Relaxed surfaces of PbS (C2/c)

Miller indices refer to the conventional cell with roughly a = 13.3 Å, b = 13.3 Å, c = 12.9 Å, beta = 109.9°. A slab's termination, or an adsorbate's site, needn't be the most stable one. Unless it was free, the lattice is the bulk crystal's, which may come from another functional.

A (112) slab (60 Pb and 60 S atoms), relaxed in r2SCAN+rVV10 with the first 68 atoms held:
120
Lattice="9.3745 0 0 -3.2396 25.0928 0 0 0 30.921" pbc="T T F"
Pb 4.466 11.466 11.672
Pb 4.749 23.921 11.742
Pb 3.302 4.341 11.91
Pb -0.225 16.996 11.957
S 0.453 3.508 12.265
S 7.28 10.713 12.311
S 2.582 16.044 12.272
S 1.917 23.276 12.321
Pb 0.684 9.795 12.618
Pb -0.881 22.389 12.592
Pb 5.451 15.298 12.835
Pb 7.016 2.704 12.862
S 4.218 1.817 13.133
S -1.145 14.38 13.142
S 3.553 9.049 13.181
S 5.682 21.585 13.189
Pb 6.36 8.097 13.497
Pb 2.833 20.752 13.544
Pb 1.386 1.171 13.712
Pb 1.669 13.627 13.781
S 7.971 0.187 14.052
S -0.22 7.437 14.139
S 4.461 12.771 14.078
S 0.047 19.942 14.094
Pb 2.581 6.566 14.449
Pb 6.577 19.066 14.403
Pb 7.207 12.023 14.648
Pb 1.869 24.582 14.696
S 5.401 5.795 15.025
S 0.744 11.091 14.96
S 3.789 18.348 15.021
S -0.884 23.631 14.964
Pb 8.312 4.864 15.337
Pb 1.036 17.397 15.289
Pb 3.563 10.321 15.536
Pb 5.702 22.913 15.582
S 6.365 9.449 15.846
S 1.683 4.115 15.907
S -1.826 16.699 15.933
S 2.858 22.037 15.891
Pb 4.476 3.259 16.204
Pb 4.758 15.715 16.273
Pb 0.072 21.227 16.441
Pb -0.216 8.789 16.488
S 7.289 2.506 16.843
S 2.591 7.837 16.804
S 6.598 20.394 16.797
S 1.926 15.069 16.852
Pb -0.871 14.183 17.124
Pb 0.694 1.588 17.15
Pb 5.46 7.092 17.367
Pb 3.786 19.59 17.393
S 3.563 0.843 17.713
S 8.239 6.174 17.674
S 5.691 13.379 17.72
S 0.988 18.704 17.664
Pb 3.13 24.983 18.029
Pb 2.843 12.546 18.075
Pb -1.844 18.058 18.243
Pb 1.678 5.421 18.313
S 4.471 4.565 18.609
S 0.056 11.736 18.626
S 4.741 17.074 18.583
S 5.925 24.324 18.67
Pb 6.587 10.86 18.935
Pb -0.649 23.452 18.981
Pb 7.216 3.816 19.179
Pb 1.879 16.376 19.227
Pb 7.885 7.057 7.459
S 5.266 6.387 7.797
Pb 2.416 5.399 8.24
Pb 0.884 17.956 8.366
S -0.472 4.777 8.648
S 3.486 17.218 8.728
Pb 6.133 3.855 8.96
Pb 6.294 16.281 9.129
S 3.248 3.107 9.501
S -0.169 15.683 9.561
S 7.953 8.401 9.669
Pb 2.565 14.718 9.9
Pb 0.42 2.181 9.951
Pb 5.282 7.607 10.173
S 5.448 14.019 10.444
S 7.013 1.458 10.524
S 2.376 6.715 10.485
S 0.829 19.253 10.591
Pb 4.255 0.466 10.815
Pb -1.099 12.991 10.861
Pb -0.355 6.202 11.057
Pb 3.463 18.414 11.126
S 6.07 5.173 11.302
S 1.686 12.324 11.415
S 6.379 17.611 11.366
S -1.831 24.93 11.387
S 0.736 2.878 19.485
S 3.804 10.212 19.487
S -0.869 15.433 19.465
S 2.136 22.626 19.568
Pb 0.888 9.295 19.784
Pb 5.182 21.599 19.836
Pb 3.577 2.194 20.014
Pb 5.706 14.768 20.03
S 6.35 1.218 20.337
S 7.598 8.549 20.269
S -1.532 21.05 20.44
S 2.903 13.805 20.473
Pb 1.382 20.195 20.675
Pb 9.123 0.561 20.977
Pb 0.019 13.041 21.009
S 4.02 19.395 21.187
S 6.642 12.17 21.382
S -0.673 24.672 21.399
Pb 3.738 11.498 21.737
Pb 2.205 23.927 21.923
S 0.905 10.522 22.158
S 4.994 22.998 22.203
Pb 7.656 9.84 22.5
Pb -1.459 22.379 22.684
S 1.347 21.442 23.103
Pb 3.951 20.731 23.405

A (130) slab (60 Pb and 60 S atoms), relaxed in r2SCAN+rVV10:
120
Lattice="12.956 0 0 -5.9656 19.7713 0 0 0 26.7561" pbc="T T F"
Pb 6.686 3.876 7.428
S 9.14 2.767 7.54
S 7.825 6.319 7.672
Pb 10.226 5.257 8.022
Pb 12.389 1.356 8.115
Pb 0.885 5.377 8.139
Pb 8.57 9.288 8.075
Pb 2.32 9.148 8.229
S 7.349 16.325 8.238
S 1.922 0.504 8.258
S 3.326 4.457 8.284
S -1.877 8.393 8.287
Pb 3.416 13.125 8.298
Pb 4.905 17.263 8.267
S 4.765 8.295 8.449
S 5.889 12.266 8.351
S -3.313 11.995 8.526
Pb -0.84 11.072 8.839
Pb -2.467 14.777 8.891
S 0.084 13.919 9.212
S -1.499 17.555 9.39
Pb 5.374 0.436 9.749
Pb 1.032 16.583 9.71
S -0.027 3.429 9.87
S 1.354 7.314 10.046
Pb 6.75 14.288 10.035
S 4.113 15.227 10.01
Pb -4.661 18.28 9.994
S 5.632 19.245 9.995
S 1.936 19.428 10.045
Pb 2.574 2.473 10.125
S 6.451 3.393 10.135
S 2.631 11.167 10.075
Pb 8.975 2.278 10.221
Pb 3.968 6.298 10.241
Pb 5.357 10.295 10.273
Pb 7.319 6.237 10.514
S 9.834 5.288 10.771
S 8.343 8.956 10.813
Pb -2.008 7.993 10.967
Pb 9.03 11.772 11.265
S -1.352 10.865 11.536
S -2.832 14.513 11.624
Pb -0.318 13.564 11.944
Pb -1.994 17.359 12.148
Pb 4.475 17.293 12.309
S 1.359 0.674 12.421
Pb 11.76 1.524 12.357
Pb 0.232 5.506 12.42
Pb 1.661 9.437 12.445
Pb 3.073 13.397 12.397
S 0.545 16.406 12.393
S 5.042 0.315 12.488
S 2.768 4.56 12.485
S 5.593 12.487 12.499
S 6.98 16.394 12.457
S 4.224 8.508 12.558
Pb 1.625 19.262 12.851
Pb 5.853 3.199 12.985
S 8.354 2.226 13.325
S 6.932 5.845 13.431
Pb 9.433 4.872 13.771
Pb 7.695 8.579 13.906
S 5.097 19.333 14.198
Pb 2.098 2.565 14.336
S -0.438 3.511 14.272
S 0.972 7.397 14.335
S 10.244 7.756 14.268
S 2.34 11.448 14.299
S 3.728 15.355 14.257
Pb -5.296 18.405 14.311
Pb 3.526 6.547 14.399
Pb 4.845 10.549 14.447
S 8.775 11.435 14.363
Pb 6.248 14.445 14.359
Pb -1.641 10.483 14.608
Pb -3.317 14.278 14.812
S -0.804 13.329 15.132
S -2.283 16.977 15.22
Pb 0.29 16.069 15.491
Pb 4.338 0.077 15.789
S 0.978 18.886 15.943
S 5.452 2.782 15.986
Pb 7.967 1.833 16.243
Pb 11.319 1.772 16.515
Pb 6.312 5.793 16.535
Pb 3.964 17.547 16.483
S 8.835 4.678 16.621
Pb -0.244 5.597 16.631
S 0.976 0.756 16.71
S 7.385 8.414 16.711
S 5.208 12.615 16.746
Pb 2.571 13.554 16.721
S 6.69 16.675 16.681
S 3.689 8.597 16.761
Pb 1.026 9.562 16.762
S 2.357 4.641 16.886
Pb 9.912 7.635 17.007
Pb 8.288 11.259 17.046
S -2.137 10.287 17.367
S -3.719 13.923 17.544
Pb -1.169 13.064 17.865
Pb -2.795 16.77 17.918
S -0.322 15.847 18.231
S 4.555 19.547 18.307
S 3.432 15.576 18.405
S -0.996 3.614 18.472
S 0.408 7.566 18.499
Pb 4.415 10.578 18.489
S 1.972 11.517 18.518
Pb 5.905 14.717 18.458
Pb 7 18.693 18.528
S -1.758 19.449 18.469
Pb 1.445 2.693 18.617
Pb 2.897 6.715 18.641
Pb 5.061 2.813 18.734
Pb 0.751 18.554 18.681
S 7.461 1.752 19.084
S 6.146 5.303 19.216
Pb 8.6 4.195 19.328

A (023) slab (60 Pb and 60 S atoms), relaxed in r2SCAN+rVV10 with the first 59 atoms held:
120
Lattice="13.2644 0 0 2.0802 23.2852 0 0 0 28.1119" pbc="T T F"
Pb 12.636 5.246 11.518
Pb 8.97 11.47 11.511
S 2.358 11.559 11.705
S 10.332 16.256 11.748
Pb 3.728 16.321 11.864
Pb 5.376 22.576 11.862
S 12.009 22.638 12.028
S 1.999 4.03 12.085
Pb 13.018 10.283 12.199
Pb 8.65 4.161 12.253
S 6.364 10.405 12.342
S 14.324 15.127 12.439
Pb 7.693 15.246 12.569
Pb 14.752 21.373 12.593
S 8.059 21.472 12.691
S 11.257 2.935 12.82
Pb 3.764 9.239 12.892
Pb 4.603 3.006 12.994
S 10.335 9.281 13.026
S 5.01 14.004 13.172
Pb 10.742 20.279 13.204
Pb 11.581 14.046 13.305
S 4.088 20.35 13.377
S 7.286 1.813 13.507
Pb 0.593 1.912 13.605
Pb 7.652 8.039 13.629
S 1.021 8.158 13.759
S 8.981 12.881 13.856
Pb 6.694 19.124 13.945
Pb 2.327 13.002 13.999
S 13.346 19.256 14.113
S 3.335 0.648 14.17
Pb 9.969 0.709 14.336
Pb 11.617 6.964 14.334
S 5.013 7.029 14.45
S 12.987 11.726 14.493
Pb 6.374 11.815 14.687
Pb 2.709 18.039 14.68
S 9.369 18.113 14.79
S 14.688 22.802 14.859
Pb 2.338 5.815 14.962
Pb 8.084 22.876 14.969
S 8.99 5.904 15.156
S 3.7 10.601 15.2
Pb 10.36 10.666 15.316
Pb 12.008 16.921 15.314
S 5.377 16.982 15.479
S 10.711 21.659 15.537
Pb 6.385 4.627 15.65
Pb 4.098 21.791 15.704
S 12.996 4.749 15.793
S 7.692 9.471 15.891
Pb 1.061 9.59 16.021
Pb 8.12 15.718 16.044
S 1.427 15.817 16.142
Pb 10.396 3.583 16.344
S 6.705 20.565 16.272
Pb 13.315 20.636 16.446
S 3.703 3.625 16.477
S 11.26 7.2 7.291
S 4.94 18.316 7.669
Pb 13.769 6.145 7.824
Pb 2.448 17.161 8.157
Pb 10.07 4.999 8.433
S 3.3 4.982 8.689
Pb 6.195 16.149 8.738
S 12.991 15.993 8.981
S 12.571 3.946 9.114
Pb 5.872 3.787 9.253
S 3.737 15.026 9.445
Pb 10.452 14.834 9.542
Pb 11.259 8.431 9.595
Pb 2.055 2.675 9.712
S 8.641 2.701 10.002
Pb 4.864 19.519 10.001
S 13.792 7.512 10.118
Pb 14.254 13.741 10.101
S 7.653 13.79 10.372
Pb 11.184 1.487 10.548
S 2.377 18.528 10.462
S 4.64 1.694 10.594
S 10.007 6.316 10.766
Pb 5.069 12.586 10.905
S 11.626 12.724 10.914
Pb 3.344 6.215 10.987
S 6.292 17.451 11.087
Pb 7.325 0.416 11.209
Pb 12.979 17.299 11.277
S 0.665 0.484 11.357
S 5.933 5.178 11.477
S 11.653 8.317 16.63
Pb 4.966 8.474 16.698
Pb 3.941 14.593 16.714
S 10.669 14.75 16.751
S 2.728 19.433 16.919
Pb 1.276 2.297 17.045
S 7.701 2.539 17.119
Pb 9.265 19.492 17.105
S 2.354 7.216 17.255
Pb 13.414 13.567 17.356
Pb 9.051 7.293 17.496
Pb 4.951 1.404 17.714
S 12.002 18.229 17.652
Pb 5.443 18.356 17.749
S 6.387 5.996 17.98
S 2.621 12.476 18.032
Pb 12.982 6.102 18.096
S 8.074 17.145 18.25
S 2.453 0.247 18.442
Pb 14.739 17.221 18.533
S 10.321 4.953 18.578
Pb 3.67 5.067 18.837
S 3.987 15.927 19.003
Pb 10.706 16.177 18.964
S 1.136 3.718 19.29
Pb 7.705 3.968 19.305
S 13.417 14.943 19.674
S 4.928 2.724 20.014
Pb 2.606 13.902 20.225
Pb 2.471 1.744 20.605

A (11-2) slab (40 Pb and 40 S atoms), relaxed in r2SCAN+rVV10 with the first 40 atoms held:
80
Lattice="9.3745 0 0 -3.2011 19.7074 0 0 0 28.5024" pbc="T T F"
Pb 6.082 9.843 11.574
Pb -2.986 19.696 11.693
S 2.095 4.586 11.822
S 4.237 14.437 11.842
S 3.01 0.838 12.048
S 3.296 10.667 12.103
Pb 1.406 15.223 12.208
Pb 4.908 5.469 12.264
Pb 5.811 1.466 12.727
Pb 0.452 11.295 12.788
S 7.701 6.078 12.936
S -1.385 15.922 12.98
S 8.631 2.298 13.21
S 7.038 12.145 13.206
Pb 1.072 6.895 13.4
Pb 5.128 16.788 13.37
Pb 2.168 2.951 13.944
Pb 4.285 12.765 13.975
S 3.983 7.548 14.134
S 2.375 17.408 14.139
S 4.913 3.768 14.409
S 1.423 13.631 14.365
Pb 6.803 8.38 14.617
Pb -0.414 18.258 14.557
Pb 7.706 4.377 15.08
Pb -1.367 14.33 15.136
S 6.117 18.886 15.242
S 0.23 9.008 15.297
S 1.145 5.26 15.522
S 5.176 15.116 15.503
Pb 3.024 9.857 15.652
Pb 6.532 0.003 15.77
Pb 3.924 5.903 16.246
Pb 2.378 15.713 16.212
S 3.683 0.656 16.397
S 5.831 10.521 16.404
S 6.793 6.713 16.711
S -0.434 16.578 16.718
Pb 0.871 1.521 16.903
Pb -0.675 11.331 16.869
S 7.983 8.515 7.342
Pb 5.388 9.391 7.703
S 4.006 0.173 8.452
S 2.405 9.971 8.467
Pb -0.316 10.704 8.639
Pb 6.625 1.061 8.853
S 6.079 11.433 9.43
Pb 7.882 7.065 9.502
S 0.222 1.533 9.606
Pb 2.927 2.377 9.737
S 5.233 7.667 9.8
Pb 3.251 12.296 9.896
S 5.851 3.083 10.583
Pb 2.513 8.479 10.576
Pb 0.92 18.429 10.577
S 0.486 12.962 10.685
S -0.451 9.178 10.927
S 3.537 19.057 10.929
Pb 8.737 3.845 11.019
Pb 7.063 13.82 11.131
Pb 0.223 7.352 17.421
Pb 6.214 17.267 17.448
S 7.418 2.16 17.56
S 2.063 12.029 17.65
S 3.02 8.248 17.752
Pb 4.783 2.767 17.853
S 3.319 18.111 17.918
Pb 4.992 12.689 17.977
Pb 5.768 8.895 18.615
S -1.619 13.452 18.701
Pb 0.397 18.83 18.706
S -2.331 19.608 18.899
S -0.764 9.721 19.003
Pb 0.981 14.11 19.174
Pb 7.257 0.424 19.645
Pb 2.193 10.452 19.888
S 4.657 1.324 20.003
S 4.911 11.152 20.092
Pb -1.509 11.72 20.777
S 1.087 12.593 21.261

A (110) slab (40 Pb and 40 S atoms), relaxed in r2SCAN+rVV10:
80
Lattice="9.3745 0 0 -3.2204 12.5494 0 0 0 32.4405" pbc="T T F"
Pb 7.899 0.692 7.512
Pb 4.584 7.126 7.478
S 8.057 3.298 7.994
S 4.428 9.698 7.959
S 5.266 0.764 8.185
S 7.162 7.087 8.251
Pb 5.442 3.351 8.834
Pb -2.381 9.689 8.954
Pb 0.559 6.584 9.096
Pb 2.548 0.353 9.167
S 0.706 9.171 9.671
S 2.412 2.915 9.753
S 8.926 0.16 10.014
S 3.543 6.556 9.967
Pb -0.297 2.928 10.545
Pb 3.403 9.206 10.518
Pb 6.319 6.139 10.915
Pb 2.887 12.53 10.874
S 6.076 2.614 11.459
S 6.354 8.812 11.506
S -0.197 6.121 11.7
S 0.031 12.324 11.75
Pb -0.18 8.84 12.275
Pb 3.302 2.443 12.373
Pb 2.571 5.779 12.75
Pb -2.816 11.947 12.763
S 0.471 2.028 13.387
S 2.572 8.341 13.395
S 5.395 5.705 13.645
S 3.778 11.962 13.624
Pb 7.058 1.968 14.347
Pb 5.417 8.288 14.283
Pb -1.106 5.256 14.577
Pb 1.061 11.439 14.581
S 4.226 1.531 15.178
S -1.154 7.851 15.196
S 1.675 5.137 15.459
S -1.801 11.457 15.49
Pb 1.409 1.555 15.995
Pb 1.659 7.798 16.136
Pb 4.495 4.751 16.304
Pb 4.745 10.995 16.445
S 7.955 1.093 16.951
S 4.479 7.412 16.981
S 7.308 4.699 17.244
S 1.929 11.019 17.262
Pb 5.093 1.11 17.859
Pb 7.26 7.294 17.864
Pb -0.904 10.581 18.093
Pb 0.737 4.262 18.157
S 2.376 0.587 18.817
S 0.759 6.845 18.795
S 3.582 4.208 19.045
S 5.684 10.521 19.053
Pb 8.97 0.603 19.677
Pb 3.583 6.771 19.69
Pb 2.853 10.107 20.068
Pb 6.334 3.709 20.166
S 6.123 0.225 20.691
S 6.351 6.428 20.741
S -0.2 3.738 20.935
S 0.078 9.936 20.981
Pb -0.165 6.411 21.526
Pb 3.267 0.019 21.567
Pb 2.751 3.343 21.922
Pb 6.452 9.622 21.896
S -2.771 12.389 22.426
S 2.611 5.994 22.474
S 3.742 9.634 22.687
S 5.449 3.378 22.769
Pb 5.595 5.966 23.345
Pb 3.606 12.196 23.274
Pb 8.535 2.861 23.486
Pb 0.712 9.198 23.606
S -1.008 5.462 24.19
S 0.888 11.785 24.256
S -1.903 9.251 24.447
S 1.726 2.851 24.482
Pb -1.745 11.857 24.929
Pb 1.57 5.424 24.962

A (10-2) slab (80 Pb and 80 S atoms), relaxed in r2SCAN+rVV10:
160
Lattice="13.2508 0 0 0 25.1022 0 0 0 31.0254" pbc="T T F"
S 10.633 20.141 7.707
Pb 4.084 20.188 7.859
Pb 13.068 21.34 8.203
S 6.543 21.177 8.393
Pb 9.276 22.347 8.653
S 1.383 10.457 9.043
S 2.737 22.302 8.969
Pb 7.901 10.503 9.177
Pb 5.309 23.61 9.398
Pb 12.179 11.6 9.547
S 11.953 23.502 9.484
S 5.425 11.406 9.763
Pb 2.697 12.675 10.037
Pb 1.334 24.869 10.024
S 4.005 18.881 10.129
Pb 10.688 19.016 10.056
S 7.943 24.814 10.144
S 9.227 12.647 10.305
S 13.177 19.985 10.525
Pb 10.557 0.969 10.62
S 3.99 0.782 10.828
Pb 6.506 20.047 10.835
Pb 6.57 13.841 10.862
S 13.22 13.779 10.858
S 9.351 21.218 11.119
Pb 6.594 2.082 11.233
Pb 2.607 20.95 11.329
S 0.003 2.002 11.412
S 7.999 9.153 11.417
Pb 1.381 9.318 11.379
Pb 10.595 15.144 11.429
S 3.98 14.978 11.716
S 5.347 22.336 11.802
Pb 2.65 3.268 11.864
S 12.082 10.234 11.864
Pb 11.926 22.359 11.943
S 9.281 3.147 12.001
Pb 1.385 16.346 12.03
Pb 5.544 10.161 12.143
S 7.943 16.1 12.293
S 1.319 23.635 12.347
S 2.625 11.497 12.449
Pb 11.885 4.441 12.451
Pb 7.971 23.598 12.485
Pb 9.333 11.331 12.634
S 5.27 4.374 12.686
Pb 5.224 17.265 12.757
S 11.923 17.302 12.93
S 10.616 24.769 12.95
Pb 7.902 5.734 13.059
S 1.329 5.563 13.175
S 6.623 12.483 13.219
Pb 3.936 24.672 13.197
Pb 13.223 12.504 13.269
Pb 9.194 18.552 13.473
S 6.621 0.822 13.609
S 2.627 18.447 13.561
Pb 3.928 6.795 13.739
S 10.625 13.829 13.741
Pb 0.027 0.733 13.789
S 10.582 6.671 13.962
Pb 13.231 19.675 14.047
Pb 3.901 13.7 14.067
S 2.665 1.983 14.225
S 6.591 19.602 14.299
Pb 9.21 1.932 14.389
Pb 13.122 8.01 14.403
S 1.318 14.993 14.364
S 6.612 7.827 14.62
Pb 8.004 14.863 14.651
S 11.922 3.181 14.809
Pb 3.984 20.917 14.751
S 10.567 20.702 14.929
Pb 5.277 3.125 15.052
Pb 9.222 8.995 15.083
S 2.619 9.014 15.233
Pb 11.943 15.929 15.239
S 5.287 15.996 15.209
S 7.943 4.365 15.378
Pb 1.272 4.329 15.543
Pb 7.897 21.889 15.482
S 1.317 21.853 15.647
S 11.912 10.222 15.817
Pb 5.318 10.289 15.786
S 9.245 17.204 15.792
Pb 2.597 17.222 15.942
Pb 11.903 23.092 15.974
S 3.942 5.516 16.097
S 5.297 23.037 16.216
Pb 10.61 5.3 16.274
Pb 1.379 11.355 16.375
S 13.238 18.391 16.405
Pb 6.497 18.208 16.622
Pb 2.585 24.286 16.636
S 13.216 6.615 16.727
S 7.944 11.225 16.661
S 9.29 24.235 16.8
Pb 6.606 6.542 16.978
Pb 10.527 12.518 16.958
S 3.956 19.547 17.064
Pb 6.653 0.382 17.237
S 4 12.388 17.285
Pb 10.553 19.423 17.286
S 13.247 0.294 17.416
S 9.253 7.771 17.465
Pb 2.568 7.666 17.552
Pb 10.561 1.545 17.828
Pb 6.598 13.714 17.756
S 13.248 13.734 17.807
S 7.954 20.654 17.85
Pb 1.277 20.483 17.966
S 3.99 1.449 18.075
S 5.297 8.916 18.095
Pb 11.849 8.953 18.268
S 11.895 21.844 18.339
Pb 2.708 14.886 18.392
Pb 1.346 2.619 18.541
S 9.25 14.72 18.577
Pb 5.26 21.777 18.574
S 7.945 2.582 18.678
S 1.318 10.118 18.732
Pb 12.17 16.057 18.882
Pb 8.01 9.871 18.995
S 2.656 23.07 19.025
Pb 5.301 3.859 19.083
S 11.972 3.882 19.223
S 5.457 15.984 19.161
Pb 9.276 22.95 19.161
S 10.605 11.239 19.309
Pb 3.97 11.073 19.596
Pb 8.007 16.9 19.647
S 1.373 17.065 19.608
S 6.629 24.215 19.613
Pb 9.232 5.268 19.697
Pb 13.219 24.136 19.793
S 2.726 5 19.906
S 10.616 0.334 20.197
Pb 13.132 6.171 20.19
S 6.595 12.438 20.168
Pb 13.195 12.377 20.164
Pb 3.931 0.147 20.406
S 6.552 6.233 20.501
S 2.601 13.571 20.721
S 1.317 1.404 20.881
S 10.63 7.336 20.896
Pb 7.96 1.349 21.001
Pb 4.063 7.202 20.969
Pb 9.323 13.543 20.988
S 12.05 14.811 21.262
S 5.328 2.715 21.541
Pb 5.553 14.618 21.478
Pb 11.934 2.607 21.628
Pb 1.275 15.715 21.849
S 8.009 15.761 21.982
S 9.362 3.916 22.056
Pb 2.65 3.871 22.372
S 13.168 5.041 22.632
Pb 6.443 4.877 22.822
Pb 10.709 6.029 23.166
S 4.007 6.077 23.319

A (011) slab (60 Pb and 60 S atoms), relaxed in r2SCAN+rVV10 with the first 72 atoms held:
120
Lattice="13.2644 0 0 -4.5519 17.9645 0 0 0 30.8294" pbc="T T F"
Pb 6.04 2.913 11.684
Pb 4.985 11.959 11.687
S -0.654 3.03 11.761
S -1.62 12.044 11.788
S -2.932 15.694 11.838
S 0.654 6.744 11.866
Pb 7.225 6.861 11.943
Pb 3.728 15.78 11.94
Pb 2.029 1.957 12.494
Pb 8.97 10.951 12.524
S 8.64 2.06 12.65
S 9.968 5.728 12.74
S 2.358 11.076 12.698
S 1.059 14.718 12.733
Pb 7.693 14.86 12.838
Pb 3.337 5.821 12.891
Pb 11.246 0.966 13.443
Pb -0.247 9.918 13.428
S 6.364 10.065 13.545
S 4.634 1.127 13.582
S 5.976 4.751 13.633
Pb -0.629 4.844 13.727
S 5.01 13.758 13.668
Pb -1.683 13.824 13.791
Pb 3.764 9.027 14.309
Pb 7.261 0.043 14.373
S 10.335 9.094 14.432
S 0.656 0.136 14.467
S 1.999 3.76 14.518
S 8.981 12.786 14.555
Pb 8.65 3.921 14.657
Pb 2.327 12.933 14.672
Pb -1.257 17.031 15.21
Pb 7.652 7.991 15.262
S 11.257 2.827 15.45
S 1.021 8.133 15.367
S -0.277 11.776 15.402
S 5.377 17.123 15.36
Pb 4.603 2.93 15.606
Pb 6.374 11.9 15.576
Pb -1.647 7.072 16.161
Pb 8.12 15.991 16.157
S 1.427 16.107 16.235
S 7.286 1.857 16.339
S 5.013 7.157 16.262
S 3.7 10.807 16.312
Pb 0.593 1.974 16.417
Pb 10.36 10.893 16.413
Pb 2.338 6.064 16.998
Pb 4.109 15.034 16.967
S -2.545 15.137 17.124
S 3.335 0.841 17.214
S 8.99 6.189 17.171
S 7.692 9.831 17.207
Pb 1.061 9.973 17.312
Pb 9.969 0.934 17.364
Pb 6.385 5.031 17.902
Pb 0.062 14.043 17.917
S -0.269 5.178 18.018
S -1.622 8.871 18.142
S 6.714 14.205 18.056
S 8.056 17.828 18.107
Pb 1.452 17.922 18.201
Pb 4.949 8.937 18.265
Pb 10.396 4.14 18.783
Pb 9.341 13.12 18.846
S 3.703 4.207 18.906
S 2.737 13.214 18.941
S 2.349 7.899 19.029
S 4.079 16.837 18.991
Pb 8.959 8.046 19.146
Pb -2.534 16.999 19.131
S 4.931 16.926 7.445
Pb -0.504 7.871 7.496
Pb 2.448 15.889 8.141
S 1.932 6.938 8.235
Pb 6.198 15.014 8.91
S 11.355 6.111 9.074
Pb 4.653 5.813 9.158
S -0.292 14.876 9.17
S -0.519 9.683 9.388
Pb 9.411 0.603 9.502
Pb 0.613 4.908 9.785
S 3.741 14.038 9.816
Pb -2.817 13.822 9.981
S 7.268 5.024 10.057
S 2.375 17.666 10.142
Pb 1.958 8.717 10.259
Pb 9.903 4.023 10.73
Pb 0.919 12.867 10.662
S 3.327 4.075 10.844
S 4.681 7.65 11.047
S 7.641 13 10.969
S 6.295 16.746 10.968
Pb -1.851 7.854 11.071
Pb -0.279 16.607 11.179
Pb 5.333 12.296 19.573
Pb 1.266 3.021 19.713
S 7.695 3.281 19.754
S -1.307 12.249 19.808
S 0.086 15.936 19.837
S 6.371 6.836 19.917
Pb -0.336 6.961 20.02
Pb 6.662 15.993 20.134
Pb 4.949 2.265 20.546
S 10.311 5.921 20.71
S 8.168 11.185 20.67
Pb 2.816 15.079 20.777
S 9.374 14.883 20.947
Pb 3.639 6.065 20.967
Pb -2.56 10.396 21.363
S 2.445 1.269 21.467
Pb 7.72 5.11 21.617
S 5.399 13.957 21.577
S 1.127 4.845 21.65
Pb -1.378 14.011 21.83
S 4.922 3.99 22.553
Pb 8.186 12.971 22.651
Pb 2.463 3.144 23.316
S -2.56 12.063 23.373
